Relaxed structures from a DFT study of CH3C(CH)CH2 adsorbed on Al/Rh-terminated RhAl(110)

They can include metastable forms and reference structures, such as a clean host or a free molecule. Learned potentials proposed many of the starting structures, and made any amorphous part.

A slab (Al32C4H6Rh32), relaxed in rev-vdW-DF2 with the first 32 atoms held:
74
Lattice="10.3569 0 0 -3.4523 9.7646 0 0 0 25" pbc="T T F"
Rh 0.863 1.221 6
Al 3.452 1.221 6
Rh 6.042 1.221 6
Al 8.631 1.221 6
Al 0 3.662 6
Rh 2.589 3.662 6
Al 5.178 3.662 6
Rh 7.768 3.662 6
Rh -0.863 6.103 6
Al 1.726 6.103 6
Rh 4.315 6.103 6
Al 6.905 6.103 6
Al -1.726 8.544 6
Rh 0.863 8.544 6
Al 3.452 8.544 6
Rh 6.042 8.544 6
Al 0 0 8.114
Rh 2.589 0 8.114
Al 5.178 0 8.114
Rh 7.768 0 8.114
Rh -0.863 2.441 8.114
Al 1.726 2.441 8.114
Rh 4.315 2.441 8.114
Al 6.905 2.441 8.114
Al -1.726 4.882 8.114
Rh 0.863 4.882 8.114
Al 3.452 4.882 8.114
Rh 6.042 4.882 8.114
Rh -2.589 7.324 8.114
Al 0 7.324 8.114
Rh 2.589 7.324 8.114
Al 5.179 7.324 8.114
Rh 0.856 1.214 10.198
Al 3.45 1.221 10.246
Rh 6.045 1.22 10.185
Al 8.63 1.224 10.247
Rh 2.587 3.659 10.187
Al 5.187 3.674 10.239
Rh 7.797 3.657 10.196
Rh -0.855 6.098 10.188
Al 1.725 6.106 10.248
Rh 4.31 6.106 10.182
Al 6.905 6.096 10.233
Rh 6.04 8.546 10.195
Rh 0.838 8.558 10.208
Al 0.002 3.664 10.255
Al -1.719 8.543 10.265
Al 3.443 8.539 10.252
Rh 7.736 0.009 12.246
Rh 4.338 2.456 12.228
Rh 6.045 4.896 12.247
Rh 7.761 7.285 12.239
Rh 2.628 0.045 12.326
Rh 9.439 2.404 12.329
Rh 0.874 4.879 12.258
Rh 2.581 7.318 12.259
Al 1.707 2.449 12.361
Al 6.876 2.486 12.41
Al 3.468 4.891 12.436
Al -0.009 7.325 12.435
Al 5.159 7.309 12.435
Al 6.928 9.69 12.378
Al 1.74 9.755 12.435
Al 8.635 4.851 12.472
C 9.736 1.19 14.026
C 1.878 1.009 14.246
H 8.796 0.919 14.533
H 2.039 2.091 14.462
C 0.496 0.639 14.638
H 2.653 0.496 14.831
H -2.506 8.5 15.537
C -3.085 9.411 15.765
H 6.227 9.121 15.937
H 0.78 0.071 16.695

A slab (Al32C4H6Rh32), relaxed in rev-vdW-DF2 with the first 32 atoms held:
74
Lattice="10.3569 0 0 -3.4523 9.7646 0 0 0 25" pbc="T T F"
Rh 0.863 1.221 6
Al 3.452 1.221 6
Rh 6.042 1.221 6
Al 8.631 1.221 6
Al 0 3.662 6
Rh 2.589 3.662 6
Al 5.178 3.662 6
Rh 7.768 3.662 6
Rh -0.863 6.103 6
Al 1.726 6.103 6
Rh 4.315 6.103 6
Al 6.905 6.103 6
Al -1.726 8.544 6
Rh 0.863 8.544 6
Al 3.452 8.544 6
Rh 6.042 8.544 6
Al 0 0 8.114
Rh 2.589 0 8.114
Al 5.178 0 8.114
Rh 7.768 0 8.114
Rh -0.863 2.441 8.114
Al 1.726 2.441 8.114
Rh 4.315 2.441 8.114
Al 6.905 2.441 8.114
Al -1.726 4.882 8.114
Rh 0.863 4.882 8.114
Al 3.452 4.882 8.114
Rh 6.042 4.882 8.114
Rh -2.589 7.324 8.114
Al 0 7.324 8.114
Rh 2.589 7.324 8.114
Al 5.179 7.324 8.114
Rh 0.868 1.218 10.188
Rh 6.031 1.238 10.205
Al 8.631 1.223 10.244
Rh 2.598 3.643 10.199
Al -0.005 3.661 10.241
Rh 7.743 3.664 10.199
Rh -0.869 6.105 10.185
Al 1.725 6.099 10.243
Rh 4.333 6.096 10.187
Al 6.913 6.116 10.25
Al -1.724 8.548 10.248
Rh 0.854 8.545 10.176
Al 3.454 8.543 10.232
Rh 6.051 8.545 10.18
Al 3.449 1.227 10.263
Al 5.173 3.668 10.283
Rh 9.484 2.451 12.24
Rh 0.838 4.886 12.248
Rh 2.579 7.332 12.239
Rh 4.312 9.752 12.232
Rh 2.593 0.004 12.261
Rh 6.014 4.938 12.331
Rh -2.587 7.341 12.255
Al 1.721 9.752 12.346
Al -0.005 0.014 12.424
Rh 4.299 2.513 12.356
Al 3.401 4.908 12.414
Al 8.611 4.875 12.407
Al -0.004 7.32 12.434
Al 5.164 7.344 12.421
Al 6.921 2.429 12.5
Al 1.716 2.452 12.456
C 5.413 2.196 14.121
C 6.252 4.54 14.46
H 5.388 1.209 14.61
C 6.202 3.106 14.808
H 5.312 5.032 14.764
H 7.082 5.06 14.957
H 8.092 2.906 15.812
C 7.028 2.676 15.993
H 6.937 1.6 16.194
H 6.729 3.238 16.893

A slab (Al32C4H6Rh32), relaxed in rev-vdW-DF2 with the first 32 atoms held:
74
Lattice="10.3569 0 0 -3.4523 9.7646 0 0 0 25" pbc="T T F"
Rh 0.863 1.221 6
Al 3.452 1.221 6
Rh 6.042 1.221 6
Al 8.631 1.221 6
Al 0 3.662 6
Rh 2.589 3.662 6
Al 5.178 3.662 6
Rh 7.768 3.662 6
Rh -0.863 6.103 6
Al 1.726 6.103 6
Rh 4.315 6.103 6
Al 6.905 6.103 6
Al -1.726 8.544 6
Rh 0.863 8.544 6
Al 3.452 8.544 6
Rh 6.042 8.544 6
Al 0 0 8.114
Rh 2.589 0 8.114
Al 5.178 0 8.114
Rh 7.768 0 8.114
Rh -0.863 2.441 8.114
Al 1.726 2.441 8.114
Rh 4.315 2.441 8.114
Al 6.905 2.441 8.114
Al -1.726 4.882 8.114
Rh 0.863 4.882 8.114
Al 3.452 4.882 8.114
Rh 6.042 4.882 8.114
Rh -2.589 7.324 8.114
Al 0 7.324 8.114
Rh 2.589 7.324 8.114
Al 5.179 7.324 8.114
Rh 0.857 1.23 10.18
Al 3.453 1.215 10.228
Rh 6.048 1.21 10.179
Al 8.635 1.227 10.242
Rh 2.587 3.657 10.179
Al 5.185 3.651 10.239
Rh 7.777 3.654 10.178
Rh -0.84 6.106 10.223
Rh 4.296 6.114 10.2
Al 6.907 6.099 10.221
Al -1.728 8.546 10.242
Rh 0.876 8.508 10.241
Rh 6.034 8.554 10.172
Al 0.012 3.674 10.255
Al 1.733 6.111 10.292
Al 3.459 8.545 10.251
Rh 2.588 0.022 12.231
Rh 7.79 0.009 12.243
Rh 4.34 2.406 12.244
Rh 6.064 4.869 12.235
Rh 7.719 7.318 12.22
Rh -0.853 2.46 12.254
Rh 0.98 4.899 12.321
Al 0.014 0.009 12.41
Al 6.913 2.44 12.433
Al 1.745 2.45 12.437
Al 3.533 4.811 12.388
Al 8.626 4.884 12.39
Rh 2.753 7.292 12.417
Al 5.227 7.307 12.419
Al 1.725 9.732 12.373
Al -0.174 7.375 12.613
C 0.737 6.36 14.047
C 2.375 8.213 14.402
C 2.017 6.825 14.531
H 1.539 8.925 14.51
H 0.278 5.584 14.685
H 3.278 8.555 14.916
H 2.754 4.909 15.269
C 2.82 5.982 15.501
H 3.879 6.274 15.525
H 2.408 6.135 16.514

A slab (Al32C4H6Rh32), relaxed in rev-vdW-DF2 with the first 32 atoms held:
74
Lattice="10.3569 0 0 -3.4523 9.7646 0 0 0 25" pbc="T T F"
Rh 0.863 1.221 6
Al 3.452 1.221 6
Rh 6.042 1.221 6
Al 8.631 1.221 6
Al 0 3.662 6
Rh 2.589 3.662 6
Al 5.178 3.662 6
Rh 7.768 3.662 6
Rh -0.863 6.103 6
Al 1.726 6.103 6
Rh 4.315 6.103 6
Al 6.905 6.103 6
Al -1.726 8.544 6
Rh 0.863 8.544 6
Al 3.452 8.544 6
Rh 6.042 8.544 6
Al 0 0 8.114
Rh 2.589 0 8.114
Al 5.178 0 8.114
Rh 7.768 0 8.114
Rh -0.863 2.441 8.114
Al 1.726 2.441 8.114
Rh 4.315 2.441 8.114
Al 6.905 2.441 8.114
Al -1.726 4.882 8.114
Rh 0.863 4.882 8.114
Al 3.452 4.882 8.114
Rh 6.042 4.882 8.114
Rh -2.589 7.324 8.114
Al 0 7.324 8.114
Rh 2.589 7.324 8.114
Al 5.179 7.324 8.114
Rh 0.867 1.217 10.177
Al 3.456 1.219 10.233
Rh 6.046 1.223 10.224
Al 8.624 1.22 10.25
Al 0.007 3.671 10.241
Rh 2.61 3.656 10.201
Rh 7.762 3.654 10.209
Rh -0.865 6.105 10.18
Al 1.723 6.098 10.235
Rh 4.314 6.103 10.183
Al 6.905 6.105 10.236
Al -1.733 8.534 10.24
Rh 0.863 8.546 10.189
Rh 6.024 8.55 10.192
Al 5.179 3.654 10.272
Al 3.455 8.544 10.251
Rh -0.807 2.437 12.223
Rh 6.041 4.926 12.249
Rh 2.566 7.313 12.236
Rh 7.764 7.316 12.25
Rh -0.893 9.761 12.227
Rh 4.224 2.417 12.303
Rh 0.864 4.898 12.25
Rh 4.376 9.759 12.292
Al 1.696 2.471 12.422
Al -1.705 4.898 12.423
Al 3.446 4.886 12.438
Al -0.019 7.315 12.437
Al 5.171 7.341 12.433
Al -3.426 9.739 12.416
Al 1.729 9.745 12.38
Al 6.901 2.543 12.472
C 7.19 1.297 14.031
C 4.714 1.134 14.222
H 4.569 2.253 14.302
C 6.054 0.736 14.636
H 8.098 1.228 14.644
H 3.894 0.622 14.738
H 2.029 8.678 15.638
C 2.702 9.536 15.789
H 3.726 9.16 15.911
H 5.836 0.27 16.72

A slab (Al32C4H6Rh32), relaxed in rev-vdW-DF2 with the first 32 atoms held:
74
Lattice="10.3569 0 0 -3.4523 9.7646 0 0 0 25" pbc="T T F"
Rh 0.863 1.221 6
Al 3.452 1.221 6
Rh 6.042 1.221 6
Al 8.631 1.221 6
Al 0 3.662 6
Rh 2.589 3.662 6
Al 5.178 3.662 6
Rh 7.768 3.662 6
Rh -0.863 6.103 6
Al 1.726 6.103 6
Rh 4.315 6.103 6
Al 6.905 6.103 6
Al -1.726 8.544 6
Rh 0.863 8.544 6
Al 3.452 8.544 6
Rh 6.042 8.544 6
Al 0 0 8.114
Rh 2.589 0 8.114
Al 5.178 0 8.114
Rh 7.768 0 8.114
Rh -0.863 2.441 8.114
Al 1.726 2.441 8.114
Rh 4.315 2.441 8.114
Al 6.905 2.441 8.114
Al -1.726 4.882 8.114
Rh 0.863 4.882 8.114
Al 3.452 4.882 8.114
Rh 6.042 4.882 8.114
Rh -2.589 7.324 8.114
Al 0 7.324 8.114
Rh 2.589 7.324 8.114
Al 5.179 7.324 8.114
Rh 0.878 1.213 10.177
Al 3.451 1.218 10.248
Rh 6.026 1.226 10.172
Al 8.633 1.22 10.222
Al 0.008 3.655 10.24
Rh 2.596 3.659 10.186
Rh 7.759 3.662 10.175
Rh -0.875 6.117 10.198
Al 1.735 6.099 10.236
Rh 4.349 6.098 10.218
Rh 0.86 8.545 10.183
Al 3.457 8.541 10.247
Rh 6.053 8.523 10.229
Al 5.173 3.65 10.251
Al 6.906 6.106 10.279
Al -1.72 8.539 10.26
Rh 7.741 0.059 12.218
Rh -0.849 2.413 12.234
Rh 0.885 4.874 12.245
Rh 2.574 7.317 12.239
Rh 4.312 2.436 12.26
Rh 6.101 4.871 12.332
Rh -0.862 9.759 12.26
Al 1.727 2.442 12.442
Al 6.912 2.459 12.431
Al -1.656 4.809 12.372
Al 3.476 4.889 12.419
Rh -2.538 7.226 12.358
Al 0.015 7.311 12.434
Al -3.445 9.746 12.369
Al 1.725 9.763 12.416
Al 5.088 7.386 12.597
C 6.44 7.668 14.053
C 6.542 5.207 14.443
C 7.149 6.551 14.559
H 6.626 8.614 14.591
H 7.152 4.421 14.911
H 5.525 5.175 14.857
H -1.339 5.941 15.496
H -1.627 7.704 15.511
C -2.11 6.72 15.588
H 7.805 6.618 16.595
